Relaxed surfaces of TaNiP (Pnma)

Miller indices refer to the conventional cell with roughly a = 6.0 Å, b = 3.5 Å, c = 7.0 Å. A slab's termination, or an adsorbate's site, needn't be the most stable one. Unless it was free, the lattice is the bulk crystal's, which may come from another functional.

A (210) slab (20 Ni, 20 P and 20 Ta atoms), relaxed in PBEsol:
60
Lattice="7.0285 0 0 0 9.3355 0 0 0 25.571" pbc="T T F"
P 4.396 1.008 7.428
P 6.147 5.675 7.428
Ta 5.716 3.168 7.927
Ta 4.826 7.836 7.927
Ni 6.61 0.509 8.108
Ni 3.933 5.177 8.108
Ni 3.036 2.672 8.301
Ni 0.478 7.34 8.301
P 0.884 2.197 8.633
P 2.63 6.865 8.633
Ta 2.326 0.047 8.713
Ta 1.189 4.715 8.713
P 4.308 3.755 9.779
P 6.234 8.422 9.779
Ta 4.702 1.179 10.018
Ta 5.841 5.847 10.018
Ni 6.608 3.198 10.398
Ni 3.935 7.866 10.398
Ni 0.478 0.745 10.609
Ni 3.036 5.413 10.609
Ta 2.326 2.734 10.952
Ta 1.188 7.402 10.952
P 2.632 0.196 11.192
P 0.882 4.864 11.192
P 6.159 1.787 12.072
P 4.384 6.455 12.072
Ta 4.683 3.902 12.317
Ta 5.86 8.569 12.317
Ni 3.987 1.253 12.668
Ni 6.556 5.92 12.668
Ni 0.472 3.415 12.903
Ni 3.042 8.083 12.903
Ta 1.169 0.766 13.254
Ta 2.345 5.434 13.254
P 2.644 2.881 13.499
P 0.87 7.548 13.499
P 6.146 4.472 14.379
P 4.396 9.14 14.379
Ta 5.841 1.934 14.619
Ta 4.702 6.601 14.619
Ni 3.992 3.923 14.962
Ni 6.55 8.591 14.962
Ni 3.094 1.47 15.173
Ni 0.42 6.137 15.173
Ta 1.188 3.489 15.553
Ta 2.326 8.156 15.553
P 0.794 0.913 15.792
P 2.72 5.581 15.792
P 4.398 2.47 16.938
Ta 5.84 4.621 16.858
P 6.144 7.138 16.938
Ta 4.703 9.288 16.858
Ni 6.551 1.996 17.27
Ni 3.992 6.664 17.27
Ni 3.096 4.159 17.463
Ni 0.418 8.826 17.463
Ta 2.202 1.5 17.644
Ta 1.312 6.167 17.644
P 0.881 3.66 18.143
P 2.633 8.328 18.143

A (112) slab (20 Ni, 20 P and 20 Ta atoms), relaxed in PBEsol:
60
Lattice="7.0192 0 0 -3.4213 9.3254 0 0 0 25.3539" pbc="T T F"
P -1.565 4.58 7.507
P 2.735 6.926 7.519
Ni -2.99 8.713 7.63
Ta 0.4 6.124 7.94
Ni 4.873 2.416 8.034
P -0.881 8.264 7.983
Ta 2.289 1.44 8.155
Ni 0.444 3.475 8.17
P -0.24 1.359 8.284
Ta 2.989 4.403 8.297
Ta 1.451 8.977 8.42
Ni -2.235 6.529 8.63
Ni 2.422 6.78 9.789
P 3.747 2.562 9.882
P 1.1 4.908 9.923
Ta -1.392 4.316 10.081
Ta -2.825 8.897 10.196
Ni 3.182 0.45 10.43
Ni 5.727 1.582 10.441
Ta 1.232 2.407 10.502
Ta -0.244 7.067 10.527
P 4.326 6.388 10.847
P 1.711 8.72 10.86
Ni 3.048 4.5 10.984
Ni 0.53 4.862 12.063
P 1.916 0.572 12.222
P -0.685 2.957 12.188
Ta 3.863 2.309 12.424
Ta 2.361 6.881 12.539
Ni -2.072 7.751 12.598
Ta 6.457 0.431 12.815
Ni 0.449 8.886 12.756
Ta 4.955 5.003 12.93
P -0.117 6.739 13.132
P 2.484 4.354 13.166
Ni 1.269 2.449 13.291
Ni 5.77 2.811 14.37
P 4.493 0.923 14.507
P 3.686 7.916 14.494
Ta 2.043 0.245 14.827
Ta 0.567 4.904 14.852
Ni 3.092 5.729 14.913
Ni -1.383 6.861 14.924
Ta 1.203 7.74 15.158
Ta 3.191 2.995 15.273
P 0.699 2.403 15.431
P 5.071 4.749 15.472
Ni 6.396 0.531 15.565
Ni 4.034 0.782 16.724
Ta 3.946 7.66 16.933
Ta 5.829 2.908 17.057
P 2.039 5.952 17.069
Ni 1.355 3.836 17.184
Ta -0.49 5.871 17.199
Ni 3.945 4.895 17.32
Ta 1.399 1.188 17.414
P -0.742 8.373 17.37
Ni 1.367 7.924 17.724
P 6.083 0.385 17.835
P 3.364 2.732 17.847

A (013) slab (24 Ni, 24 P and 24 Ta atoms), relaxed in PBEsol:
72
Lattice="6.0533 0 0 0 12.7689 0 0 0 25.6561" pbc="T T F"
P 4.374 1.719 7.664
Ta 5.856 5.846 7.716
P 4.705 8.103 7.664
Ta 3.223 12.23 7.716
Ni 3.916 3.914 7.923
Ni 5.164 10.299 7.923
P 1.691 4.204 8.03
P 1.335 10.588 8.03
Ni 2.168 1.936 8.122
Ni 0.859 8.321 8.122
Ta 0.11 0.031 8.448
Ta 2.917 6.416 8.448
Ta 5.932 2.868 9.328
Ta 3.148 9.252 9.328
P 4.711 5.126 9.697
P 4.369 11.511 9.697
Ni 3.935 1.029 9.833
Ni 5.145 7.413 9.833
Ni 0.937 5.349 10.029
Ni 2.089 11.734 10.029
P 1.69 1.203 10.107
P 1.336 7.587 10.107
Ta 2.876 3.492 10.376
Ta 0.15 9.877 10.376
Ta 3.161 6.295 11.358
Ta 5.919 12.68 11.358
P 4.737 2.208 11.606
P 4.343 8.592 11.606
Ni 5.139 4.421 11.767
Ni 3.941 10.806 11.767
Ni 0.898 2.412 11.934
Ni 2.129 8.796 11.934
P 1.327 4.631 12.105
P 1.7 11.015 12.105
Ta 2.885 0.554 12.332
Ta 0.142 6.939 12.332
Ta 3.169 3.315 13.325
Ta 5.911 9.699 13.325
P 4.353 5.623 13.551
P 4.727 12.007 13.551
Ni 5.155 1.457 13.722
Ni 3.925 7.841 13.722
Ni 2.113 5.832 13.89
Ni 0.914 12.216 13.89
P 1.317 1.661 14.05
P 1.71 8.046 14.05
Ta 0.134 3.958 14.298
Ta 2.893 10.342 14.298
Ta 3.177 0.376 15.28
Ta 5.903 6.761 15.28
P 4.363 2.666 15.55
P 4.717 9.051 15.55
Ni 3.964 4.904 15.627
Ni 5.116 11.288 15.627
Ni 2.118 2.84 15.823
Ni 0.909 9.224 15.823
P 1.684 5.127 15.96
P 1.342 11.511 15.96
Ta 0.121 1.001 16.328
Ta 2.906 7.385 16.328
Ta 5.944 3.837 17.208
Ta 3.136 10.222 17.208
Ni 3.885 1.933 17.534
Ni 5.195 8.317 17.534
P 4.718 6.05 17.626
P 4.362 12.434 17.626
Ni 0.89 6.339 17.733
Ni 2.137 12.723 17.733
Ta 2.83 4.407 17.94
Ta 0.197 10.792 17.94
P 1.679 2.15 17.992
P 1.348 8.534 17.992

A (012) slab (20 Ni, 20 P and 20 Ta atoms), relaxed in PBEsol:
60
Lattice="6.0533 0 0 0 9.9954 0 0 0 26.7036" pbc="T T F"
P 1.377 0.019 7.674
P 4.699 7.419 7.699
Ni 5.203 9.56 7.688
Ta 0.12 2.234 7.779
Ni 0.87 7.752 8.122
Ta 5.889 5.206 8.167
Ni 3.969 3.484 8.687
P 1.798 3.77 8.685
P 4.273 1.227 8.828
Ta 2.906 5.998 8.823
Ta 3.123 8.913 9.151
Ni 2.159 1.576 9.282
Ni 5.126 7.262 9.979
Ta 0.153 9.802 10.012
P 1.303 7.475 10.217
P 4.722 5.015 10.295
Ta 5.937 2.731 10.419
Ni 0.929 5.27 10.581
Ni 3.954 0.993 11.105
Ta 2.888 3.517 11.246
P 1.709 1.251 11.473
P 4.338 8.784 11.476
Ta 3.145 6.475 11.678
Ni 2.114 9.042 11.749
Ni 5.118 4.71 12.473
Ta 0.128 7.29 12.508
P 4.718 2.488 12.732
P 1.315 4.955 12.733
Ta 5.91 0.203 12.942
Ni 0.902 2.75 13.029
Ni 3.929 8.454 13.674
Ta 2.883 1.004 13.762
P 4.342 6.248 13.97
P 1.691 8.715 13.972
Ta 3.154 3.913 14.195
Ni 2.092 6.493 14.23
Ni 5.141 2.161 14.955
Ta 0.118 4.728 15.025
P 1.311 2.419 15.228
P 4.736 9.952 15.23
Ta 5.915 7.686 15.457
Ni 0.927 0.215 15.599
Ni 3.956 5.933 16.122
Ta 2.91 8.472 16.285
P 1.695 6.188 16.408
P 4.329 3.728 16.487
Ta 3.179 1.401 16.691
Ni 2.099 3.941 16.725
Ni 5.186 9.627 17.421
Ta 0.096 2.29 17.552
Ta 5.932 5.205 17.881
P 1.247 9.976 17.876
P 4.825 7.433 18.018
Ni 0.942 7.719 18.016
Ta 2.863 5.998 18.537
Ni 3.896 3.452 18.582
Ta 3.146 8.969 18.924
P 4.404 1.189 19.029
Ni 2.176 1.643 19.015
P 1.673 3.784 19.005
